Relaxed structures from a DFT study of an O vacancy holding one H in amorphous In-Zn oxide (In:Zn = 1:3)

They can include metastable forms and reference structures, such as a clean host or a free molecule. Learned potentials proposed many of the starting structures, and made any amorphous part.

A periodic cell (HIn18O80Zn54, charge +1), relaxed in r2SCAN:
153
Lattice="12.3941 0 0 0 12.3941 0 0 0 12.3941" pbc="T T T"
Zn 8.099 9.889 0.012
Zn 9.255 0.717 0.317
Zn 10.464 7.394 0.379
O 10.022 9.259 0.369
Zn 1.342 8.294 0.453
O 8.787 2.809 0.712
Zn 8.83 4.782 0.691
O 0.693 4.663 0.799
O 8.22 11.607 0.931
Zn 1.55 11.924 0.911
O 0.652 1.392 1.121
O 4.795 11.373 1.206
O 6.865 4.946 1.261
O 12.224 11.065 1.268
Zn 6.506 12.246 1.343
O 5.685 1.696 1.37
O 7.029 8.983 1.38
In 6.501 7.032 1.534
O 12.148 7.657 1.484
O 10.062 5.859 1.631
O 3.267 4.496 1.675
Zn 3.009 6.609 1.932
Zn 3.991 0.797 2.026
Zn 7.065 3.029 2.045
O 2.513 8.705 1.987
In 1.49 3.085 2.056
O 10.126 0.881 2.231
In 11.303 9.497 2.183
Zn 10.255 2.775 2.295
Zn 11.924 0.278 2.444
In 12.169 5.717 2.423
Zn 3.682 10.215 2.359
O 2.588 11.858 2.575
O 4.835 6.704 2.766
Zn 4.744 4.689 2.938
O 11.968 3.523 2.991
Zn 8.017 9.179 2.956
Zn 8.903 12.031 3.024
O 2.832 1.994 3.212
O 7.017 0.088 3.29
O 8.765 3.546 3.34
O 7.857 7.164 3.304
O 9.676 10.178 3.313
O 1.616 6.246 3.385
In 9.125 5.584 3.627
Zn 1.639 8.27 3.692
O 5.855 3.188 3.76
O 4.663 9.842 4.028
O 12.257 9.006 4.08
Zn 6.094 11.067 4.233
O 0.01 0.127 4.322
Zn 2.088 0.318 4.307
O 11.083 5.758 4.321
Zn 4.775 7.844 4.352
Zn 6.56 1.489 4.543
Zn 3.897 2.84 4.577
O 7.452 9.713 4.804
Zn 11.922 3.952 4.936
O 4.181 4.744 4.946
Zn 0.273 10.647 5.037
Zn 8.923 3.011 5.177
Zn 11.428 7.513 5.169
O 2.935 8.009 5.163
Zn 7.696 7.385 5.276
O 9.223 12.307 5.345
In 2.326 5.806 5.382
In 9.496 10.106 5.457
Zn 6.129 4.311 5.567
O 7.959 5.336 5.581
O 2.084 11.104 5.597
O 1.301 3.96 5.685
Zn 3.531 9.856 5.692
O 6.085 0 5.779
O 3.423 1.414 5.82
O 9.594 7.973 5.795
O 10.657 2.79 5.905
O 7.301 2.586 6.021
O 5.904 7.628 6
In 11.123 0.617 6.08
O 0.516 6.928 6.261
O 11.259 10.745 6.454
Zn 6.442 9.462 6.567
Zn 7.817 12.053 6.623
In 1.94 2.423 6.926
O 0.624 0.871 7.059
O 4.858 10.411 7.14
In 4.624 0.278 7.228
O 3.124 6.272 7.331
Zn 1.813 7.893 7.407
O 8.191 9.856 7.395
Zn 5.04 6.614 7.456
Zn 1.712 11.449 7.476
O 5.99 4.855 7.625
In 8.125 5.159 7.69
Zn 11.756 6.463 7.763
Zn 9.234 8.183 7.776
Zn 7.443 1.964 7.85
Zn 10.495 3.168 7.905
H 12.278 3.489 8.088
O 10.289 5.268 8.141
O 10.522 1.139 8.236
O 2.394 9.501 8.209
O 5.587 1.769 8.442
Zn 11.249 10.137 8.352
O 2.952 3.312 8.498
O 10.999 8.197 8.541
O 7.679 12.38 8.489
O 3.051 0.053 8.561
O 8.58 3.3 8.642
Zn 4.305 9.469 8.722
Zn 12.262 0.577 8.912
In 2.242 5.28 8.95
O 8.169 6.95 8.871
O 0.943 6.895 8.973
O 0.402 11.133 8.964
In 4.973 3.686 9.102
O 5.197 7.759 9.063
Zn 8.176 10.509 9.262
Zn 0.055 3.221 9.655
Zn 9.699 0.244 9.795
O 10.047 10.687 9.79
Zn 9.65 6.07 9.92
Zn 6.535 0.631 9.985
Zn 6.921 7.887 10.087
Zn 12.127 7.811 10.171
In 1.819 10.23 10.192
O 0.813 1.547 10.257
O 3.938 5.308 10.281
In 2.872 1.099 10.379
O 1.113 4.559 10.549
O 3.812 9.509 10.714
O 7.273 9.656 10.674
In 8.767 3.049 10.818
O 6.211 3.377 10.803
O 8.236 1.072 10.867
In 4.173 7.387 10.936
O 4.944 0.41 10.957
O 10.972 3.192 11.041
O 8.487 5.099 11.172
O 11.042 6.508 11.161
O 0.416 9.191 11.348
O 10.777 0.175 11.556
Zn 6.488 5.066 11.619
O 2.375 11.744 11.572
O 3.314 2.635 11.716
Zn 11.885 4.841 11.691
Zn 11.059 10.614 11.666
O 6.065 6.939 11.753
Zn 4.361 11.096 11.765
Zn 12.034 1.574 11.881
Zn 5.186 2.182 11.999
In 2.656 4.624 12.011
O 2.69 6.838 12.313

A periodic cell (HIn18O80Zn54, charge +1), relaxed in HSE06:
153
Lattice="12.3941 0 0 0 12.3941 0 0 0 12.3941" pbc="T T T"
Zn 8.094 9.878 0.026
Zn 9.245 0.726 0.313
Zn 10.485 7.399 0.378
O 10.034 9.263 0.377
Zn 1.349 8.286 0.454
O 8.801 2.818 0.711
Zn 8.825 4.784 0.686
O 0.696 4.668 0.805
O 8.203 11.614 0.922
Zn 1.543 11.922 0.913
O 0.652 1.397 1.12
O 4.794 11.36 1.199
O 6.87 4.952 1.252
O 12.224 11.066 1.286
O 5.672 1.704 1.368
O 7.053 8.946 1.391
Zn 6.489 12.251 1.356
In 6.491 7.02 1.532
O 12.151 7.66 1.497
O 10.068 5.857 1.621
O 3.261 4.484 1.664
Zn 3.01 6.606 1.929
Zn 3.985 0.808 2.029
Zn 7.05 3.044 2.049
In 1.481 3.087 2.047
O 2.516 8.704 1.989
O 10.117 0.88 2.233
In 11.309 9.501 2.182
Zn 10.242 2.772 2.302
Zn 11.915 0.286 2.445
In 12.176 5.717 2.42
Zn 3.687 10.217 2.366
O 2.598 11.869 2.569
O 4.838 6.703 2.76
O 11.971 3.529 2.982
Zn 4.719 4.693 2.953
Zn 8.027 9.139 2.977
Zn 8.891 12.003 2.979
O 2.81 2.005 3.212
O 7.016 0.084 3.296
O 8.763 3.568 3.34
O 7.85 7.132 3.315
O 9.679 10.163 3.312
O 1.616 6.237 3.387
In 9.144 5.589 3.606
Zn 1.637 8.26 3.688
O 5.843 3.182 3.77
O 4.666 9.844 4.035
O 12.26 9.015 4.069
O 12.392 0.134 4.327
Zn 2.069 0.317 4.301
O 11.085 5.766 4.3
Zn 6.103 11.067 4.256
Zn 4.771 7.845 4.355
Zn 6.577 1.481 4.557
Zn 3.88 2.839 4.578
O 7.456 9.713 4.808
Zn 11.929 3.943 4.926
O 4.169 4.744 4.944
Zn 0.263 10.655 5.041
Zn 8.918 3.076 5.193
Zn 11.431 7.521 5.155
O 2.934 8.005 5.164
Zn 7.708 7.354 5.284
In 2.319 5.806 5.385
O 9.228 12.29 5.38
In 9.492 10.112 5.453
Zn 6.131 4.295 5.574
O 7.987 5.31 5.6
O 2.077 11.105 5.599
O 1.303 3.965 5.691
Zn 3.528 9.862 5.688
O 6.085 -0.001 5.8
O 3.422 1.426 5.836
O 9.594 7.985 5.791
O 10.656 2.789 5.897
O 7.307 2.582 6.024
O 5.916 7.613 5.998
In 11.115 0.619 6.084
O 0.509 6.928 6.253
O 11.252 10.742 6.451
Zn 6.436 9.446 6.566
Zn 7.814 12.025 6.648
In 1.936 2.431 6.925
O 0.624 0.884 7.046
O 4.856 10.41 7.142
In 4.623 0.291 7.229
O 3.12 6.27 7.325
Zn 1.813 7.883 7.406
O 8.184 9.858 7.396
Zn 5.038 6.608 7.459
Zn 1.725 11.456 7.481
O 5.991 4.849 7.632
In 8.121 5.153 7.705
Zn 11.756 6.464 7.761
Zn 9.237 8.183 7.771
Zn 7.442 1.973 7.855
Zn 10.5 3.171 7.894
H 12.3 3.499 8.09
O 10.285 5.269 8.137
O 10.538 1.149 8.239
O 2.386 9.496 8.217
O 5.582 1.774 8.438
Zn 11.254 10.145 8.351
O 7.687 -0.001 8.508
O 2.949 3.341 8.472
O 11 8.204 8.54
O 3.062 0.069 8.56
O 8.583 3.308 8.648
Zn 4.293 9.462 8.721
Zn 12.28 0.577 8.898
O 8.168 6.944 8.861
In 2.25 5.29 8.95
O 0.94 6.879 8.964
O 0.414 11.132 8.966
In 4.958 3.684 9.092
O 5.188 7.755 9.068
Zn 8.179 10.511 9.265
Zn 0.092 3.221 9.669
Zn 9.69 0.258 9.787
O 10.049 10.704 9.783
Zn 9.654 6.067 9.912
Zn 6.533 0.667 9.992
Zn 6.914 7.879 10.085
Zn 12.13 7.804 10.162
In 1.817 10.219 10.191
O 0.827 1.539 10.252
O 3.927 5.316 10.277
In 2.873 1.075 10.392
O 1.131 4.574 10.552
O 3.8 9.494 10.716
O 7.296 9.638 10.675
In 8.816 3.057 10.816
O 6.164 3.385 10.791
O 8.239 1.109 10.864
In 4.176 7.383 10.939
O 4.939 0.409 10.957
O 10.989 3.201 11.037
O 8.49 5.085 11.162
O 11.039 6.511 11.158
O 0.435 9.175 11.339
O 10.767 0.183 11.558
Zn 6.495 5.058 11.611
O 2.369 11.729 11.567
O 3.291 2.632 11.703
Zn 11.901 4.852 11.686
Zn 11.031 10.623 11.659
O 6.054 6.932 11.756
Zn 4.357 11.091 11.76
Zn 12.043 1.563 11.869
Zn 5.162 2.188 11.997
In 2.662 4.623 12.007
O 2.704 6.831 12.313

A periodic cell (HIn18O80Zn54, charge -1), relaxed in r2SCAN:
153
Lattice="12.3941 0 0 0 12.3941 0 0 0 12.3941" pbc="T T T"
Zn 8.108 9.944 0.025
Zn 9.243 0.789 0.387
Zn 10.491 7.412 0.363
O 10.026 9.276 0.381
Zn 1.351 8.323 0.452
O 8.572 2.705 0.604
Zn 8.962 4.613 0.68
O 0.66 4.624 0.829
O 8.236 11.648 0.979
Zn 1.572 11.983 0.971
O 0.617 1.431 1.184
O 7.001 5.007 1.236
O 4.812 11.391 1.242
O 12.251 11.06 1.278
O 5.643 1.712 1.395
O 7.076 8.992 1.4
Zn 6.513 12.293 1.361
O 10.102 5.837 1.538
In 6.544 7.038 1.533
O 12.16 7.702 1.477
O 3.259 4.519 1.702
Zn 3.06 6.652 1.94
Zn 7.1 3.065 1.982
O 2.524 8.752 1.977
Zn 3.995 0.872 2.115
In 1.529 3.102 2.111
In 11.283 9.514 2.208
O 10.145 0.927 2.307
In 12.232 5.769 2.412
Zn 3.661 10.267 2.366
Zn 11.937 0.23 2.471
O 2.6 11.938 2.652
Zn 10.532 2.691 2.777
O 4.877 6.687 2.75
Zn 4.709 4.618 2.992
Zn 7.977 9.22 3.029
Zn 8.905 12.069 3.124
O 12.14 3.612 3.228
O 7.016 0.166 3.304
O 2.877 2.066 3.308
O 8.934 3.603 3.334
O 1.672 6.306 3.378
O 7.84 7.201 3.371
O 9.666 10.183 3.366
In 9.169 5.653 3.509
O 6.066 3.381 3.657
Zn 1.672 8.319 3.706
O 4.677 9.85 3.998
O 12.299 9.075 4.057
O 11.089 5.981 4.174
Zn 6.019 11.154 4.176
Zn 4.872 7.856 4.315
O 12.386 0.139 4.353
Zn 2.073 0.387 4.447
Zn 6.381 1.633 4.431
O 7.398 9.868 4.838
Zn 3.331 3.066 4.914
O 4.235 4.782 4.983
O 3.054 8.018 5.108
Zn 0.263 10.676 5.082
Zn 8.883 3.202 5.245
Zn 11.971 4.158 5.154
Zn 11.458 7.603 5.183
O 9.173 12.283 5.327
In 2.363 5.939 5.409
Zn 7.763 7.266 5.36
In 9.431 10.101 5.543
O 5.806 0.153 5.644
O 1.576 3.93 5.578
Zn 6.136 4.303 5.555
O 8.042 5.248 5.631
O 2.095 11.07 5.635
Zn 3.569 9.853 5.687
O 9.596 7.96 5.808
O 10.622 2.732 5.908
O 3.088 1.479 6.02
O 7.268 2.545 5.985
O 5.967 7.61 5.997
In 11.049 0.602 6.118
O 0.632 7.155 6.201
Zn 7.588 12.208 6.378
H 11.746 5.023 6.514
O 11.22 10.724 6.475
Zn 6.454 9.46 6.585
O 0.553 0.722 7.078
O 4.871 10.435 7.128
In 4.463 0.363 7.228
In 1.548 2.551 7.219
O 3.142 6.285 7.387
O 8.204 9.706 7.437
Zn 5.054 6.644 7.474
Zn 1.8 7.908 7.534
Zn 1.686 11.425 7.514
O 5.998 4.879 7.641
Zn 11.8 6.304 7.644
Zn 7.415 1.915 7.814
In 8.121 5.138 7.776
Zn 9.275 8.102 7.821
Zn 10.519 3.163 7.932
O 10.476 1.115 8.275
O 10.23 5.202 8.303
O 2.407 9.502 8.289
O 7.519 12.287 8.291
O 5.557 1.763 8.429
Zn 11.255 10.084 8.367
O 11.069 8.128 8.483
O 3.028 3.214 8.634
O 8.517 3.234 8.624
Zn 4.328 9.54 8.748
O 3.057 12.297 8.698
Zn 12.235 0.556 8.95
O 0.909 6.765 8.941
O 8.167 6.941 8.949
In 2.252 5.19 8.966
O 0.371 11.102 9.023
In 5.017 3.695 9.12
O 5.212 7.809 9.067
Zn 8.17 10.56 9.194
Zn 0.085 3.194 9.535
O 10.045 10.659 9.799
Zn 9.747 0.213 9.863
Zn 6.488 0.543 9.884
Zn 9.671 6.045 9.994
Zn 12.165 7.771 10.129
Zn 6.935 7.958 10.101
In 1.849 10.291 10.239
O 0.8 1.506 10.313
O 3.936 5.328 10.311
In 2.871 1.142 10.406
O 1.119 4.488 10.589
O 7.291 9.735 10.674
O 8.185 0.976 10.753
In 8.685 2.977 10.767
O 6.223 3.399 10.828
O 3.84 9.534 10.753
In 4.182 7.398 10.936
O 4.952 0.431 10.966
O 10.943 3.152 11.015
O 8.526 5.034 11.183
O 11.097 6.506 11.181
O 0.431 9.171 11.32
O 10.75 0.175 11.635
Zn 6.568 5.098 11.64
O 2.394 11.775 11.644
Zn 11.874 4.779 11.669
O 6.084 6.971 11.748
Zn 11.074 10.609 11.676
O 3.304 2.622 11.819
Zn 4.376 11.131 11.802
Zn 12.015 1.61 11.905
Zn 5.201 2.181 12.002
In 2.654 4.627 12.039
O 2.698 6.852 12.331

A periodic cell (HIn18O80Zn54, charge -1), relaxed in HSE06:
153
Lattice="12.3941 0 0 0 12.3941 0 0 0 12.3941" pbc="T T T"
Zn 8.104 9.937 0.04
Zn 9.228 0.79 0.389
Zn 10.516 7.423 0.358
O 10.043 9.285 0.387
Zn 1.365 8.315 0.453
O 8.575 2.717 0.612
Zn 8.94 4.629 0.668
O 0.665 4.633 0.835
O 8.222 11.65 0.981
Zn 1.576 11.98 0.979
O 0.626 1.438 1.182
O 6.992 5.012 1.228
O 4.826 11.342 1.224
O 12.259 11.067 1.303
O 5.624 1.706 1.391
O 7.106 8.953 1.407
Zn 6.492 12.278 1.382
O 10.108 5.837 1.514
In 6.531 7.028 1.532
O 12.167 7.71 1.485
O 3.259 4.499 1.685
Zn 3.066 6.645 1.938
Zn 7.082 3.072 1.975
O 2.529 8.756 1.979
Zn 3.989 0.906 2.132
In 1.511 3.111 2.11
In 11.295 9.522 2.206
O 10.138 0.93 2.318
In 12.245 5.779 2.405
Zn 3.676 10.269 2.375
Zn 11.93 0.246 2.47
O 2.631 11.96 2.647
O 4.88 6.684 2.749
Zn 10.505 2.702 2.774
Zn 4.695 4.613 3.001
Zn 7.994 9.186 3.042
Zn 8.899 12.056 3.115
O 12.128 3.621 3.212
O 7.01 0.157 3.315
O 2.847 2.091 3.311
O 8.934 3.64 3.344
O 1.68 6.295 3.377
O 7.837 7.171 3.375
O 9.675 10.17 3.364
In 9.196 5.67 3.47
O 6.057 3.366 3.658
Zn 1.674 8.31 3.697
O 12.306 9.083 4.049
O 4.68 9.85 4.011
O 11.09 6.017 4.13
Zn 6.027 11.15 4.216
Zn 4.864 7.853 4.322
O 12.381 0.143 4.353
Zn 2.062 0.388 4.453
Zn 6.412 1.625 4.451
O 7.408 9.858 4.838
Zn 3.3 3.072 4.926
O 4.228 4.778 4.985
Zn 11.975 4.141 5.141
O 3.047 8.014 5.108
Zn 0.257 10.684 5.08
Zn 11.464 7.61 5.171
Zn 8.88 3.252 5.257
O 9.176 12.264 5.348
In 2.36 5.943 5.413
Zn 7.772 7.236 5.36
In 9.433 10.097 5.537
O 1.562 3.946 5.592
Zn 6.134 4.297 5.562
O 2.09 11.067 5.637
O 5.824 0.15 5.679
O 8.043 5.239 5.671
Zn 3.566 9.855 5.688
O 9.596 7.968 5.806
O 10.614 2.711 5.893
O 3.082 1.483 6.027
O 7.274 2.551 5.991
O 5.975 7.593 5.996
In 11.047 0.598 6.121
O 0.627 7.135 6.195
Zn 7.603 12.179 6.417
H 11.64 5.034 6.464
O 11.214 10.722 6.468
Zn 6.455 9.436 6.582
O 0.552 0.728 7.062
O 4.875 10.422 7.129
In 4.461 0.388 7.226
In 1.528 2.564 7.225
O 3.141 6.295 7.382
O 8.205 9.716 7.431
Zn 5.056 6.634 7.481
Zn 1.792 7.895 7.53
Zn 1.696 11.437 7.516
Zn 11.795 6.289 7.641
O 5.999 4.872 7.668
Zn 7.408 1.934 7.821
In 8.114 5.132 7.801
Zn 9.279 8.105 7.815
Zn 10.529 3.169 7.904
O 10.499 1.126 8.28
O 10.223 5.197 8.309
O 2.394 9.494 8.292
O 7.544 12.308 8.321
O 5.553 1.766 8.433
Zn 11.26 10.099 8.364
O 11.07 8.144 8.481
O 8.522 3.239 8.636
O 3.036 3.272 8.572
Zn 4.311 9.524 8.739
O 3.068 12.316 8.689
Zn 12.256 0.56 8.938
O 0.9 6.745 8.927
O 8.169 6.941 8.939
In 2.263 5.205 8.964
O 0.384 11.105 9.027
In 5.001 3.69 9.123
O 5.206 7.803 9.075
Zn 8.177 10.553 9.197
Zn 0.124 3.196 9.555
O 10.048 10.685 9.792
Zn 9.737 0.235 9.854
Zn 6.493 0.568 9.895
Zn 9.67 6.045 9.991
Zn 12.164 7.761 10.114
Zn 6.928 7.95 10.101
In 1.842 10.271 10.236
O 0.815 1.496 10.317
O 3.928 5.339 10.312
In 2.869 1.098 10.426
O 1.14 4.508 10.595
O 3.823 9.511 10.749
O 7.313 9.718 10.675
O 8.19 1.01 10.762
In 8.724 2.987 10.769
O 6.192 3.403 10.822
In 4.185 7.393 10.941
O 4.949 0.414 10.964
O 10.955 3.165 11.021
O 8.516 5.026 11.169
O 11.093 6.509 11.174
O 0.453 9.147 11.31
O 10.741 0.188 11.639
Zn 6.562 5.091 11.633
O 2.389 11.747 11.642
Zn 11.891 4.793 11.667
Zn 11.039 10.624 11.664
O 3.305 2.624 11.768
O 6.071 6.965 11.753
Zn 4.375 11.107 11.795
Zn 12.02 1.604 11.899
Zn 5.189 2.17 11.992
In 2.665 4.622 12.034
O 2.715 6.844 12.336

A periodic cell (HIn18O80Zn54, charge +1), relaxed in r2SCAN:
153
Lattice="12.3941 0 0 0 12.3941 0 0 0 12.3941" pbc="T T T"
Zn 8.111 9.887 0.005
Zn 9.248 0.744 0.327
Zn 10.45 7.379 0.446
O 10.021 9.244 0.396
Zn 1.34 8.295 0.479
O 8.714 2.79 0.744
Zn 8.8 4.76 0.732
O 0.692 4.66 0.795
O 8.226 11.612 0.913
Zn 1.553 11.923 0.878
O 0.66 1.383 1.101
O 12.228 11.047 1.239
O 4.804 11.34 1.172
O 5.655 1.673 1.349
O 6.828 4.941 1.28
Zn 6.502 12.228 1.325
O 7.047 8.97 1.374
In 6.491 7.032 1.54
O 12.154 7.632 1.509
O 3.274 4.496 1.657
O 10.063 5.822 1.655
Zn 3.015 6.591 1.931
Zn 3.991 0.779 2.009
Zn 7.052 2.989 2.033
In 1.51 3.071 2.031
O 2.521 8.688 2.008
O 10.13 0.88 2.236
In 11.323 9.488 2.19
Zn 10.265 2.769 2.324
Zn 3.7 10.199 2.339
Zn 11.928 0.267 2.4
In 12.184 5.691 2.446
O 2.599 11.846 2.539
O 4.834 6.706 2.779
Zn 4.767 4.68 2.911
Zn 8.04 9.152 2.945
O 11.997 3.505 3.005
Zn 8.906 12.016 3.02
O 2.832 1.981 3.209
O 7.018 0.084 3.267
O 7.867 7.141 3.313
O 9.686 10.159 3.307
O 8.789 3.537 3.372
O 1.635 6.227 3.406
O 5.875 3.175 3.743
In 9.138 5.568 3.666
Zn 1.666 8.246 3.717
O 4.682 9.842 4.017
O 12.271 8.971 4.069
Zn 6.124 11.057 4.225
O 0.03 0.055 4.266
Zn 2.098 0.306 4.276
O 11.103 5.722 4.35
Zn 4.783 7.845 4.364
Zn 6.565 1.48 4.537
Zn 3.911 2.832 4.561
O 7.46 9.677 4.798
O 4.207 4.73 4.935
Zn 11.945 3.897 4.964
Zn 0.321 10.588 5.031
Zn 8.95 2.946 5.189
Zn 11.438 7.49 5.157
O 2.954 8.027 5.204
Zn 7.695 7.385 5.283
O 9.218 12.261 5.297
In 2.345 5.766 5.386
In 9.501 10.069 5.447
Zn 6.148 4.299 5.564
O 7.971 5.346 5.621
O 2.106 11.117 5.58
Zn 3.573 9.896 5.682
O 3.456 1.418 5.808
O 1.303 3.947 5.754
O 9.61 7.945 5.822
O 6.114 12.385 5.767
O 10.682 2.685 5.892
In 11.149 0.508 5.983
O 7.31 2.581 6.025
O 5.907 7.636 6.016
O 0.573 6.984 6.239
O 11.281 10.68 6.424
Zn 6.453 9.473 6.572
Zn 7.856 12.064 6.628
O 0.6 0.86 7.018
In 1.971 2.371 6.956
In 4.668 0.303 7.226
O 4.881 10.437 7.152
O 3.134 6.249 7.324
Zn 1.949 7.936 7.343
O 8.205 9.868 7.394
Zn 5.047 6.612 7.461
Zn 1.722 11.464 7.468
O 5.993 4.856 7.639
In 8.113 5.15 7.719
Zn 11.872 6.735 7.782
Zn 9.235 8.211 7.797
Zn 7.463 1.985 7.871
Zn 10.614 2.749 7.917
O 10.442 0.808 8.135
O 10.334 5.567 8.213
O 2.42 9.568 8.184
O 5.602 1.817 8.432
H 10.81 4.707 8.377
Zn 11.216 10.219 8.371
O 3.021 0.184 8.486
O 2.935 3.322 8.516
O 7.592 12.363 8.48
O 8.696 3.311 8.598
O 10.983 8.282 8.612
Zn 4.321 9.495 8.731
Zn 12.261 0.613 8.883
In 2.184 5.288 8.929
O 8.137 6.967 8.873
O 1.044 7.039 9.016
O 0.404 11.162 8.966
In 4.943 3.709 9.108
O 5.17 7.763 9.062
Zn 8.147 10.533 9.264
Zn 12.284 3.288 9.553
Zn 9.699 0.195 9.858
O 10.014 10.649 9.852
Zn 6.513 0.672 9.989
Zn 9.545 6.258 10.056
Zn 6.869 7.904 10.102
O 0.767 1.629 10.215
Zn 12.137 7.833 10.228
In 1.802 10.221 10.182
O 3.883 5.321 10.27
In 2.819 1.145 10.35
O 1.03 4.563 10.499
O 3.795 9.514 10.707
O 7.254 9.662 10.678
O 8.235 1.102 10.835
In 8.784 3.073 10.823
O 6.186 3.389 10.803
O 4.904 0.441 10.925
In 4.13 7.387 10.928
O 10.923 3.2 11.179
O 8.457 5.113 11.204
O 11.033 6.543 11.196
O 0.422 9.218 11.389
O 2.356 11.768 11.527
O 10.777 0.185 11.58
Zn 6.452 5.064 11.644
O 3.268 2.651 11.723
Zn 11.851 4.845 11.702
Zn 11.074 10.619 11.712
Zn 4.341 11.125 11.734
O 6.025 6.939 11.756
Zn 12.033 1.611 11.863
Zn 5.141 2.195 11.992
In 2.601 4.636 11.984
O 2.663 6.839 12.32

A periodic cell (HIn18O80Zn54, charge +1), relaxed in HSE06:
153
Lattice="12.3941 0 0 0 12.3941 0 0 0 12.3941" pbc="T T T"
Zn 8.105 9.88 0.018
Zn 9.241 0.747 0.326
Zn 10.473 7.386 0.441
O 10.032 9.25 0.403
Zn 1.349 8.288 0.479
O 8.732 2.8 0.745
Zn 8.801 4.763 0.718
O 0.702 4.668 0.802
O 8.209 11.619 0.906
Zn 1.547 11.921 0.884
O 0.662 1.387 1.105
O 4.802 11.334 1.171
O 6.841 4.949 1.265
O 12.225 11.048 1.253
Zn 6.489 12.237 1.341
O 5.646 1.685 1.352
O 7.069 8.932 1.383
In 6.483 7.018 1.536
O 12.157 7.638 1.52
O 10.068 5.824 1.643
O 3.268 4.482 1.65
Zn 3.015 6.587 1.928
Zn 3.986 0.792 2.018
Zn 7.042 3.007 2.033
In 1.501 3.074 2.027
O 2.527 8.688 2.008
O 10.12 0.878 2.242
In 11.324 9.493 2.189
Zn 10.249 2.768 2.322
Zn 3.703 10.204 2.349
Zn 11.918 0.275 2.401
In 12.189 5.694 2.439
O 2.605 11.856 2.539
O 4.838 6.702 2.772
Zn 4.738 4.682 2.932
O 11.996 3.513 2.99
Zn 8.046 9.117 2.965
Zn 8.899 12 3.001
O 2.811 1.991 3.214
O 7.016 0.081 3.277
O 7.859 7.113 3.324
O 9.687 10.144 3.307
O 8.786 3.559 3.372
O 1.633 6.221 3.406
In 9.153 5.574 3.641
Zn 1.664 8.238 3.71
O 5.861 3.172 3.756
O 4.683 9.843 4.025
O 12.274 8.982 4.057
Zn 6.128 11.057 4.249
O 0.014 0.061 4.273
Zn 2.075 0.303 4.273
O 11.102 5.735 4.325
Zn 4.779 7.846 4.365
Zn 6.575 1.475 4.55
Zn 3.887 2.832 4.572
O 7.461 9.676 4.802
Zn 11.946 3.89 4.947
O 4.191 4.733 4.936
Zn 0.307 10.597 5.034
Zn 11.44 7.499 5.139
Zn 8.942 3.013 5.205
O 2.952 8.023 5.202
Zn 7.707 7.354 5.291
O 9.218 12.239 5.322
In 2.335 5.771 5.387
In 9.493 10.071 5.443
Zn 6.147 4.284 5.57
O 7.999 5.319 5.639
O 2.097 11.114 5.583
O 1.304 3.953 5.737
Zn 3.568 9.899 5.681
O 3.445 1.434 5.836
O 9.61 7.955 5.817
O 6.105 12.388 5.786
O 10.68 2.679 5.873
In 11.139 0.504 5.991
O 7.315 2.575 6.029
O 5.918 7.618 6.012
O 0.563 6.986 6.232
O 11.269 10.679 6.42
Zn 6.446 9.454 6.57
Zn 7.844 12.039 6.646
O 0.604 0.87 7.007
In 1.949 2.394 6.952
In 4.66 0.316 7.23
O 4.88 10.434 7.152
O 3.125 6.246 7.319
Zn 1.944 7.926 7.344
O 8.195 9.865 7.396
Zn 5.04 6.606 7.462
Zn 1.738 11.47 7.473
O 5.99 4.849 7.644
In 8.101 5.145 7.731
Zn 11.869 6.735 7.779
Zn 9.237 8.209 7.792
Zn 7.466 1.993 7.876
Zn 10.638 2.756 7.893
O 10.465 0.819 8.136
O 10.331 5.569 8.212
O 2.416 9.557 8.193
O 5.6 1.818 8.428
H 10.808 4.723 8.384
Zn 11.221 10.226 8.371
O 3.042 0.166 8.509
O 2.933 3.351 8.484
O 7.611 12.379 8.497
O 8.702 3.323 8.598
O 10.982 8.288 8.608
Zn 4.311 9.491 8.731
Zn 12.282 0.605 8.873
In 2.194 5.299 8.935
O 8.136 6.958 8.864
O 1.034 7.021 9.006
O 0.419 11.154 8.966
In 4.927 3.703 9.097
O 5.162 7.758 9.066
Zn 8.152 10.532 9.267
Zn 12.32 3.29 9.558
Zn 9.693 0.208 9.848
O 10.017 10.666 9.847
Zn 6.514 0.704 9.993
Zn 9.551 6.247 10.045
Zn 6.861 7.897 10.099
O 0.785 1.618 10.21
Zn 12.137 7.834 10.218
In 1.807 10.216 10.181
O 3.876 5.328 10.267
In 2.821 1.119 10.367
O 1.055 4.573 10.506
O 3.788 9.5 10.712
O 7.275 9.644 10.677
O 8.242 1.14 10.831
In 8.846 3.078 10.816
O 6.135 3.396 10.79
O 4.905 0.439 10.93
In 4.135 7.382 10.932
O 10.95 3.211 11.185
O 8.462 5.093 11.185
O 11.032 6.546 11.191
O 0.444 9.207 11.379
O 2.355 11.753 11.53
O 10.77 0.196 11.579
Zn 6.461 5.054 11.634
O 3.249 2.645 11.712
Zn 11.876 4.859 11.698
Zn 11.056 10.63 11.709
Zn 4.341 11.12 11.735
O 6.018 6.93 11.756
Zn 12.047 1.603 11.852
Zn 5.121 2.198 11.992
In 2.61 4.632 11.983
O 2.679 6.831 12.319
